Relaxed structures from a DFT study of interstitial Li at the threading screw (c-type) dislocation in GaN (P63mc)

They can include metastable forms and reference structures, such as a clean host or a free molecule. Learned potentials proposed many of the starting structures, and made any amorphous part.

The defect in the dipole's cell (Ga336LiN336, charge -1), relaxed in r2SCAN:
673
Lattice="17.5781 -19.2567 2.5678 20.6375 19.2567 -2.5087 0 0 10.3674" pbc="T T T"
N 16.974 10.514 -1.359
N 15.391 13.271 -1.432
N 20.15 10.535 -1.251
N 23.316 10.564 -1.295
N 24.893 13.343 -1.283
N 18.568 13.281 -1.218
N 21.728 13.318 -1.166
N 20.126 16.073 -0.965
N 23.292 16.097 -0.992
Ga 13.751 8.684 -0.934
Ga 26.506 8.764 -0.855
Ga 15.35 11.432 -0.828
Ga 15.347 5.94 -0.666
Ga 24.92 5.993 -0.651
Ga 16.945 8.688 -0.696
Ga 23.329 8.729 -0.654
Ga 24.918 11.492 -0.718
Ga 20.141 8.704 -0.6
Ga 18.545 11.436 -0.636
Ga 21.732 11.466 -0.598
Ga 16.953 14.171 -0.618
Ga 18.547 5.954 -0.511
Ga 21.739 5.97 -0.504
Ga 20.13 14.203 -0.476
Ga 23.317 14.227 -0.508
Ga 16.96 3.208 -0.328
Ga 20.155 3.219 -0.276
Ga 23.34 3.238 -0.335
Ga 18.519 16.944 -0.274
N 4.238 3.236 -0.244
Ga 21.7 16.965 -0.233
Ga 12.197 0.465 0.024
Ga 15.39 0.469 -0.005
Ga 18.578 0.47 0.005
Ga 21.755 0.48 0.011
Ga 24.911 0.508 -0.024
N 7.486 3.223 0.062
N 9.258 0.391 0.239
Ga 2.619 2.287 0.239
N 32.859 3.264 0.162
Ga 17.015 -2.278 0.329
Ga 23.392 -2.266 0.365
Ga 5.817 2.284 0.359
Ga 34.467 2.263 0.427
Ga 13.829 -2.274 0.491
N 9.046 5.934 0.498
N 31.241 5.99 0.549
Ga 26.569 -2.251 0.569
Ga 31.272 2.213 0.677
N 10.615 8.678 0.681
Ga 24.981 -5.028 0.759
N 8.945 -3.129 0.789
N 10.734 3.204 0.806
N 29.612 3.225 0.762
N 29.658 8.751 0.78
N 7.428 -5.903 0.937
Ga 12.246 -5.006 0.926
Ga 10.634 -2.233 0.949
Ga 9.043 2.382 0.874
Ga 7.385 5.024 0.874
Ga 32.884 5.051 0.943
N 12.22 5.928 0.964
N 28.071 5.982 0.996
N 13.793 8.671 1.021
Ga 28.145 -5.043 1.138
N 31.412 -3.204 1.065
Ga 8.98 7.763 1.142
N 26.485 8.745 1.1
N 15.395 11.402 1.124
Ga 10.651 -7.745 1.171
N 24.899 11.504 1.237
N 5.81 -3.152 1.323
N 15.375 5.905 1.291
N 24.913 5.952 1.304
N 16.969 8.663 1.258
N 23.32 8.717 1.3
N 18.571 11.419 1.316
N 17.016 14.128 1.333
Ga 29.742 -7.808 1.416
Ga 9.062 -4.968 1.38
N 34.566 -3.223 1.448
Ga 29.722 -2.292 1.41
N 13.801 3.128 1.435
N 26.526 3.162 1.374
Ga 10.579 5.014 1.387
Ga 29.723 5.033 1.403
N 18.559 5.919 1.444
N 20.149 8.685 1.353
N 21.732 11.471 1.356
N 23.31 14.255 1.446
Ga 7.473 -7.748 1.522
N 21.74 5.937 1.45
Ga 12.162 7.771 1.523
N 20.147 14.222 1.479
Ga 31.335 -5.058 1.635
N 28.242 0.335 1.649
N 16.978 3.157 1.629
N 23.348 3.177 1.622
Ga 28.116 7.819 1.592
Ga 13.757 10.513 1.62
N 7.158 -0.363 1.671
N 20.164 3.172 1.68
Ga 26.523 10.577 1.739
N 18.558 16.975 1.685
N 21.716 17.003 1.722
Ga 5.872 -5.019 1.796
N 32.951 -0.451 1.842
N 4.158 -0.385 1.81
Ga 15.35 7.767 1.827
Ga 15.374 13.224 1.795
Ga 7.393 -2.244 1.898
N 1.021 -0.408 1.85
N 36.082 -0.422 1.893
N 24.978 0.405 1.939
Ga 28.186 2.282 1.874
Ga 13.753 5.018 1.862
Ga 26.545 5.046 1.852
Ga 24.938 7.807 1.871
Ga 16.956 10.504 1.872
Ga 23.339 10.556 1.935
Ga 24.928 13.324 1.945
N 29.507 -0.382 1.972
N 12.251 0.287 1.98
N 15.417 0.393 1.951
N 18.595 0.416 1.961
N 21.781 0.421 1.968
Ga 18.552 7.776 1.991
Ga 21.749 7.792 2.007
Ga 20.154 10.522 1.982
Ga 18.571 13.234 2.019
Ga 32.947 -2.366 2.067
Ga 12.23 2.216 2.055
Ga 16.956 5.033 2.093
Ga 23.352 5.052 2.097
Ga 21.74 13.295 2.064
Ga 4.243 -2.274 2.192
N 2.608 2.353 2.196
Ga 20.156 5.043 2.164
Ga 23.319 16.059 2.236
N 15.396 -16.021 2.33
N 18.602 -16.022 2.262
N 17.021 -2.333 2.283
N 20.211 -2.326 2.259
N 23.408 -2.33 2.325
Ga 8.802 0.347 2.316
Ga 15.386 2.285 2.317
Ga 24.968 2.307 2.286
N 5.795 2.382 2.309
Ga 20.136 16.032 2.262
N 13.84 -2.356 2.443
Ga 18.574 2.297 2.397
Ga 21.768 2.304 2.397
N 34.439 2.34 2.393
N 16.998 -13.283 2.528
N 20.204 -13.287 2.521
N 18.616 -5.066 2.49
N 21.809 -5.068 2.526
N 26.628 -2.379 2.547
N 18.607 -10.545 2.621
N 17.016 -7.801 2.646
N 20.211 -7.808 2.62
N 15.423 -5.071 2.598
Ga 31.351 0.38 2.597
Ga 2.591 0.463 2.593
Ga 5.709 0.476 2.591
N 13.805 -13.257 2.714
N 23.416 -13.301 2.693
N 21.809 -10.554 2.687
N 15.411 -10.531 2.716
N 23.406 -7.816 2.747
N 24.998 -5.075 2.715
Ga 17.012 -0.451 2.703
Ga 26.575 -0.457 2.705
Ga 20.192 -0.445 2.701
Ga 23.381 -0.438 2.72
Ga 34.498 0.437 2.656
Ga 37.649 0.451 2.659
Ga 17.004 -16.974 2.812
N 13.817 -7.799 2.821
Ga 13.848 -0.455 2.758
N 8.959 2.272 2.832
N 31.236 2.274 2.782
N 7.415 5.055 2.828
N 25.006 -10.576 2.908
N 12.235 -5.078 2.879
N 10.68 -2.415 2.909
N 32.838 5.077 2.887
N 12.205 -10.514 2.954
N 26.584 -7.849 3.012
Ga 18.621 -3.197 2.981
Ga 21.804 -3.193 3.006
Ga 4.189 3.21 2.983
Ga 18.598 -14.222 3.076
N 10.611 -7.753 3.128
N 28.161 -5.171 3.089
Ga 15.448 -3.202 3.077
Ga 10.715 -0.529 3.114
N 9.026 7.754 3.1
Ga 15.413 -14.224 3.165
Ga 21.782 -14.226 3.154
Ga 20.195 -11.469 3.25
Ga 17.032 -5.951 3.216
Ga 20.209 -5.952 3.183
Ga 24.988 -3.186 3.161
Ga 17.014 -11.467 3.261
Ga 18.613 -8.71 3.268
Ga 21.791 -8.714 3.323
Ga 23.382 -5.955 3.298
N 9.01 -4.979 3.341
N 29.838 -2.703 3.316
Ga 7.369 3.176 3.276
Ga 32.827 3.179 3.315
N 10.624 4.964 3.349
Ga 23.374 -11.481 3.403
Ga 13.833 -11.446 3.432
Ga 15.435 -8.704 3.367
N 29.782 -7.84 3.371
Ga 13.856 -5.96 3.403
Ga 12.304 -3.23 3.378
N 29.655 5.008 3.362
Ga 24.96 -8.739 3.527
N 7.433 -7.74 3.479
N 12.203 7.738 3.482
N 28.074 7.804 3.544
Ga 12.241 -8.686 3.603
Ga 26.526 -6.009 3.579
N 31.415 -5.146 3.581
Ga 28.117 -3.35 3.635
N 13.792 10.508 3.577
Ga 10.652 -11.449 3.734
Ga 10.656 -5.919 3.748
Ga 8.974 5.916 3.723
N 26.49 10.574 3.693
N 15.384 13.275 3.749
Ga 28.145 -8.739 3.846
N 5.844 -4.971 3.753
N 28.014 2.233 3.841
N 13.798 4.978 3.819
N 26.479 5.032 3.805
Ga 31.286 5.958 3.781
N 15.38 7.75 3.782
N 24.905 7.799 3.824
N 16.972 10.517 3.826
Ga 9.064 -8.679 3.934
N 7.426 -2.164 3.857
Ga 29.557 -0.932 3.896
N 18.56 7.768 3.944
Ga 10.57 8.684 3.909
N 20.149 10.537 3.935
N 23.319 10.559 3.888
N 24.895 13.335 3.9
Ga 29.744 -6.004 3.986
Ga 9.077 -3.155 3.994
N 33.076 -2.501 3.987
N 12.241 2.176 3.999
Ga 10.561 3.132 3.999
Ga 29.707 3.161 4.018
N 16.973 5.005 4.047
N 23.319 5.034 4.05
N 21.735 7.786 3.96
Ga 29.702 8.735 4.007
N 18.557 13.289 3.973
N 21.725 13.318 4.018
N 4.252 -2.228 4.147
N 20.149 5.021 4.117
Ga 7.477 -5.918 4.164
N 24.897 2.276 4.238
Ga 12.153 5.921 4.191
Ga 28.121 5.967 4.208
Ga 13.751 8.684 4.25
N 20.113 16.078 4.218
N 23.287 16.096 4.193
Ga 31.367 -3.333 4.305
N 15.387 2.246 4.27
Ga 26.524 8.734 4.324
N 31.321 -0.365 4.354
N 18.567 2.263 4.351
N 21.741 2.272 4.35
Ga 15.347 11.436 4.354
Ga 5.891 -3.169 4.548
N 2.636 0.503 4.546
N 5.841 0.537 4.523
Ga 15.348 5.94 4.518
Ga 24.938 5.979 4.532
Ga 16.945 8.689 4.488
Ga 23.336 8.723 4.529
Ga 24.924 11.482 4.464
N 34.496 0.477 4.605
N 37.668 0.493 4.616
Ga 26.541 3.239 4.598
Ga 20.143 8.705 4.585
Ga 18.541 11.441 4.551
Ga 21.734 11.465 4.586
Ga 16.935 14.182 4.58
Ga 34.591 -3.355 4.705
N 13.778 -0.503 4.714
N 16.981 -0.488 4.657
N 20.163 -0.483 4.655
N 23.316 -0.484 4.673
N 26.384 -0.508 4.665
Ga 13.745 3.195 4.658
Ga 18.549 5.954 4.672
Ga 21.745 5.969 4.679
Ga 20.125 14.207 4.708
Ga 23.317 14.224 4.675
N 16.993 -16.914 4.772
Ga 28.017 0.478 4.85
Ga 23.346 3.235 4.847
N 18.603 -3.223 4.936
Ga 33.075 -0.769 4.889
Ga 7.498 -0.4 4.91
N 4.235 3.238 4.941
Ga 16.96 3.208 4.855
Ga 20.157 3.22 4.908
Ga 18.5 16.949 4.909
N 18.595 -14.174 5.031
N 15.395 -3.223 5.033
N 21.804 -3.227 4.963
Ga 4.247 -0.446 5.044
Ga 21.692 16.965 4.953
N 15.398 -14.18 5.121
N 21.792 -14.169 5.108
N 20.211 -5.965 5.137
N 25.007 -3.236 5.122
Ga 1.046 -0.46 5.08
Ga 36.084 -0.478 5.127
N 10.46 -0.4 5.094
N 17.002 -11.439 5.215
N 20.202 -11.44 5.203
N 18.608 -8.701 5.221
N 17.007 -5.959 5.17
Ga 12.196 0.464 5.208
Ga 15.389 0.468 5.179
Ga 18.576 0.47 5.189
Ga 21.748 0.48 5.196
Ga 24.891 0.507 5.165
N 7.486 3.225 5.247
N 15.405 -8.692 5.32
N 21.81 -8.711 5.277
N 23.413 -5.975 5.255
N 12.167 -3.194 5.341
N 32.786 3.345 5.292
N 23.402 -11.459 5.357
N 13.802 -11.429 5.384
N 13.798 -5.949 5.359
N 9.257 0.391 5.423
Ga 2.614 2.288 5.423
Ga 18.585 -16.052 5.491
N 25.006 -8.737 5.484
N 26.602 -5.992 5.539
Ga 17.013 -2.279 5.513
Ga 20.201 -2.277 5.487
Ga 5.815 2.286 5.543
Ga 15.395 -16.064 5.57
N 12.2 -8.683 5.559
N 28.212 -3.231 5.602
Ga 23.386 -2.268 5.551
Ga 34.377 2.295 5.61
N 10.607 -11.447 5.691
N 10.591 -5.918 5.708
Ga 18.615 -5.03 5.72
Ga 13.828 -2.276 5.675
N 9.047 5.94 5.683
N 31.219 6.029 5.74
Ga 17.002 -13.301 5.758
Ga 20.184 -13.298 5.751
N 28.193 -8.749 5.805
Ga 15.43 -5.028 5.828
Ga 21.8 -5.031 5.756
Ga 26.559 -2.251 5.754
Ga 13.825 -13.293 5.932
Ga 23.368 -13.309 5.921
Ga 15.423 -10.536 5.943
Ga 18.603 -10.543 5.851
Ga 21.788 -10.548 5.917
N 9.02 -8.681 5.89
Ga 17.021 -7.783 5.876
Ga 20.204 -7.788 5.851
N 29.783 -5.986 5.946
Ga 24.977 -5.03 5.945
N 10.618 8.69 5.865
Ga 23.387 -7.794 5.976
N 8.944 -3.133 5.973
Ga 31.03 0.391 6.045
N 10.734 3.207 5.99
N 29.49 3.381 5.96
N 29.647 8.77 5.963
Ga 24.972 -10.568 6.139
Ga 13.835 -7.777 6.051
N 7.428 -5.912 6.12
Ga 12.245 -5.01 6.11
Ga 10.633 -2.235 6.133
Ga 9.043 2.383 6.058
Ga 7.386 5.027 6.058
Ga 32.891 5.116 6.11
N 12.22 5.933 6.147
Ga 12.237 -10.529 6.18
Ga 26.561 -7.807 6.246
N 31.349 -3.201 6.246
N 28.01 6.048 6.156
N 13.793 8.682 6.205
Ga 28.139 -5.039 6.332
Ga 31.22 2.626 6.337
Ga 8.983 7.77 6.326
N 26.463 8.77 6.276
N 15.392 11.427 6.308
Ga 10.65 -7.754 6.354
N 16.966 8.674 6.442
N 24.89 11.513 6.418
N 5.809 -3.156 6.507
N 15.374 5.909 6.474
N 24.897 5.965 6.486
N 20.141 8.696 6.537
N 23.311 8.725 6.482
N 18.557 11.448 6.502
N 21.725 11.478 6.538
N 16.981 14.205 6.529
Ga 29.738 -7.81 6.599
Ga 9.061 -4.972 6.564
N 13.801 3.131 6.619
N 26.491 3.188 6.553
Ga 10.58 5.018 6.57
Ga 29.655 5.158 6.608
N 18.556 5.924 6.627
N 21.733 5.943 6.633
N 23.304 14.259 6.629
Ga 7.476 -7.758 6.706
N 34.521 -3.208 6.66
Ga 29.687 -2.297 6.669
Ga 12.163 7.777 6.707
N 20.14 14.231 6.66
Ga 31.326 -5.057 6.805
N 28.208 0.373 6.807
N 16.977 3.159 6.813
N 23.338 3.182 6.804
Ga 28.091 7.86 6.776
Ga 13.757 10.525 6.804
N 7.155 -0.365 6.854
N 32.821 -0.428 6.864
N 20.16 3.174 6.864
Ga 26.512 10.593 6.923
N 18.557 16.992 6.859
N 21.711 17.003 6.906
Ga 5.872 -5.023 6.979
N 1.004 -0.407 7.036
N 4.152 -0.386 6.994
Ga 13.752 5.021 7.045
Ga 26.527 5.069 7.038
Ga 15.348 7.773 7.01
Ga 15.366 13.25 6.985
Ga 7.391 -2.246 7.082
N 36.037 -0.411 7.084
N 29.497 -0.338 7.052
N 15.417 0.394 7.134
N 18.595 0.417 7.145
N 24.983 0.417 7.128
Ga 28.151 2.332 7.072
Ga 24.928 7.818 7.054
Ga 16.951 10.516 7.056
Ga 23.332 10.562 7.118
Ga 24.922 13.33 7.129
N 12.251 0.289 7.163
N 21.782 0.423 7.153
Ga 12.229 2.218 7.238
Ga 18.548 7.782 7.174
Ga 21.742 7.799 7.19
Ga 20.143 10.537 7.164
Ga 18.546 13.274 7.199
Ga 21.731 13.3 7.247
Ga 32.878 -2.297 7.259
Ga 16.954 5.036 7.277
Ga 20.152 5.046 7.347
Ga 23.343 5.057 7.28
N 18.59 -16.023 7.448
Ga 4.24 -2.275 7.375
N 20.215 -2.325 7.443
N 2.602 2.353 7.379
Ga 20.123 16.038 7.446
Ga 23.315 16.062 7.419
N 15.361 -16.03 7.53
N 17.022 -2.332 7.467
N 23.418 -2.325 7.51
Ga 8.8 0.346 7.499
Ga 15.385 2.287 7.5
Ga 24.956 2.318 7.472
N 5.793 2.38 7.492
N 13.84 -2.354 7.627
Ga 18.572 2.298 7.58
Ga 21.764 2.307 7.581
N 34.375 2.361 7.577
N 16.995 -13.284 7.713
N 20.203 -13.286 7.705
N 18.62 -5.064 7.673
N 21.816 -5.065 7.711
N 26.654 -2.344 7.734
N 18.608 -10.545 7.805
N 17.019 -7.798 7.828
N 20.214 -7.806 7.804
N 15.425 -5.068 7.781
Ga 34.411 0.425 7.813
Ga 2.583 0.462 7.776
Ga 5.705 0.475 7.774
Ga 37.625 0.452 7.847
N 23.417 -13.296 7.878
N 13.812 -13.229 7.884
N 21.812 -10.55 7.871
N 15.416 -10.522 7.895
N 23.413 -7.808 7.931
N 25.013 -5.058 7.9
Ga 13.848 -0.454 7.942
Ga 17.012 -0.45 7.886
Ga 20.194 -0.444 7.885
Ga 23.386 -0.433 7.903
Ga 26.594 -0.431 7.902
Ga 16.985 -16.973 7.999
N 13.818 -7.794 8.004
N 8.958 2.272 8.015
N 7.415 5.055 8.011
N 25.012 -10.562 8.094
N 12.204 -10.502 8.136
N 12.235 -5.076 8.062
N 10.68 -2.413 8.092
N 32.88 5.21 8.065
N 26.602 -7.81 8.201
Ga 18.624 -3.195 8.164
Ga 21.812 -3.19 8.19
N 31.175 2.777 8.223
Ga 4.186 3.209 8.166
Ga 15.404 -14.219 8.346
Ga 18.596 -14.222 8.26
Ga 21.783 -14.223 8.338
N 10.61 -7.747 8.31
N 28.21 -5.06 8.291
Ga 15.449 -3.2 8.26
Ga 25.014 -3.171 8.343
Ga 10.715 -0.527 8.296
Li 31.823 1.011 8.26
N 9.028 7.755 8.283
Ga 17.013 -11.466 8.444
Ga 20.197 -11.468 8.433
Ga 17.034 -5.949 8.398
Ga 20.214 -5.95 8.366
Ga 15.438 -8.697 8.548
Ga 18.615 -8.709 8.451
Ga 21.797 -8.71 8.506
Ga 23.396 -5.946 8.482
N 9.009 -4.975 8.524
Ga 7.367 3.175 8.458
N 10.624 4.964 8.532
Ga 23.379 -11.474 8.586
Ga 13.839 -11.425 8.613
N 29.786 -7.813 8.556
Ga 13.858 -5.956 8.586
Ga 12.304 -3.227 8.561
N 29.945 -2.415 8.626
Ga 32.886 3.369 8.593
N 29.578 5.185 8.556
Ga 24.975 -8.719 8.71
N 7.427 -7.731 8.662
N 12.204 7.739 8.665
N 28.046 7.865 8.731
Ga 12.242 -8.676 8.787
Ga 26.566 -5.954 8.759
N 31.419 -5.09 8.758
Ga 28.22 -3.21 8.848
N 13.794 10.508 8.759
Ga 10.648 -11.415 8.923
Ga 10.655 -5.913 8.932
N 5.84 -4.968 8.937
Ga 8.975 5.916 8.907
N 26.48 10.597 8.877
Ga 28.152 -8.723 9.031
N 7.425 -2.163 9.04
N 27.989 2.308 9.012
N 13.797 4.979 9.003
N 26.459 5.066 8.995
Ga 31.278 6.004 8.957
N 15.38 7.75 8.965
N 24.895 7.814 9.009
Ga 9.06 -8.664 9.118
Ga 29.896 -0.5 9.077
N 18.559 7.767 9.127
N 21.732 7.787 9.143
Ga 10.572 8.686 9.092
Ga 29.757 -5.973 9.172
Ga 9.077 -3.152 9.177
N 33.006 -2.252 9.213
N 12.241 2.177 9.181
Ga 10.561 3.133 9.183
Ga 29.63 3.344 9.182
N 16.971 5.005 9.231
N 23.31 5.036 9.233
Ga 29.696 8.757 9.19
Ga 7.474 -5.912 9.348
N 4.25 -2.227 9.331
N 20.146 5.021 9.301
N 24.889 2.283 9.425
Ga 12.153 5.922 9.375
Ga 28.076 6.044 9.41
Ga 31.403 -3.288 9.502
N 15.387 2.246 9.454
N 18.566 2.263 9.534
N 21.738 2.273 9.534
Ga 5.89 -3.167 9.732
N 2.637 0.503 9.728
N 5.841 0.536 9.706
N 16.983 -0.486 9.841
N 20.168 -0.481 9.839
N 34.496 0.489 9.789
N 37.669 0.495 9.799
Ga 13.745 3.196 9.841
Ga 26.522 3.26 9.779
Ga 34.528 -3.237 9.867
N 13.778 -0.501 9.898
N 23.33 -0.481 9.856
N 26.43 -0.489 9.863
N 16.979 -16.913 9.955
Ga 28.078 0.49 10.034
N 31.33 0.484 9.987
N 18.605 -3.221 10.119
N 21.809 -3.224 10.146
Ga 7.499 -0.399 10.093
N 18.596 -14.175 10.214
N 15.397 -3.221 10.216
Ga 32.891 -0.494 10.246
Ga 4.247 -0.446 10.227
N 15.397 -14.172 10.302
N 21.792 -14.17 10.291
N 20.214 -5.963 10.321
N 25.016 -3.229 10.303
Ga 1.045 -0.46 10.262
Ga 36.073 -0.476 10.298
N 10.461 -0.398 10.277
N 17.005 -11.436 10.398
N 20.204 -11.441 10.386
N 18.611 -8.699 10.405
N 17.011 -5.953 10.352
N 23.417 -5.972 10.438
N 23.404 -11.458 10.54
N 15.413 -8.676 10.502
N 21.812 -8.71 10.46
N 13.8 -5.942 10.542
N 12.168 -3.191 10.524
N 13.82 -11.383 10.567
Ga 15.378 -16.065 10.738
Ga 18.579 -16.053 10.674
N 12.202 -8.666 10.743
N 25.009 -8.733 10.665
N 26.611 -5.984 10.715
Ga 20.204 -2.276 10.67
N 28.237 -3.215 10.791
Ga 17.006 -13.301 10.94
Ga 20.185 -13.299 10.934
N 10.606 -11.401 10.878
N 10.591 -5.91 10.891
Ga 18.618 -5.027 10.903
Ga 21.802 -5.03 10.939
Ga 18.607 -10.541 11.035
N 28.197 -8.745 10.988
Ga 20.206 -7.786 11.034
Ga 15.432 -5.025 11.012
Ga 23.368 -13.309 11.104
Ga 13.863 -13.231 11.126
Ga 15.439 -10.513 11.13
Ga 21.789 -10.547 11.1
N 9.018 -8.662 11.074
Ga 17.027 -7.774 11.061
N 29.798 -5.978 11.129
Ga 13.839 -7.769 11.235
Ga 23.389 -7.793 11.159
Ga 24.973 -10.567 11.321
Ga 12.243 -10.508 11.366
Ga 26.563 -7.805 11.425
